Relaxed surfaces of ScNbN2 (R-3m)

Miller indices refer to the conventional cell with roughly a = 3.1 Å, c = 15.6 Å. A slab's termination, or an adsorbate's site, needn't be the most stable one. Unless it was free, the lattice is the bulk crystal's, which may come from another functional.

A (10-14) slab (14 N, 7 Nb and 7 Sc atoms), relaxed in r2SCAN with the first 12 atoms held:
28
Lattice="3.1154 0 0 0 6.31 0 0 0 28.2068" pbc="T T F"
Sc 1.558 1.538 11.887
N 0 3.121 11.883
Nb 1.558 4.693 11.887
N 0 6.266 11.89
N 1.558 1.494 14.107
Sc 0 3.076 14.103
N 1.558 4.659 14.1
Nb 0 6.231 14.103
Nb 1.558 1.459 16.32
N 0 3.032 16.324
Sc 1.558 4.614 16.32
N 0 6.197 16.316
N 0 3.223 7.306
N 0 0.148 7.448
Sc 1.558 4.803 7.461
Nb 1.558 1.721 7.648
Nb 0 3.129 9.598
N 1.558 4.733 9.641
N 1.558 1.551 9.711
Sc 0 6.294 9.686
N 1.558 4.601 18.496
Sc 0 6.169 18.521
N 1.558 1.42 18.566
Nb 0 3.023 18.609
Nb 1.558 4.432 20.559
Sc 1.558 1.35 20.746
N 0 6.005 20.759
N 0 2.93 20.901
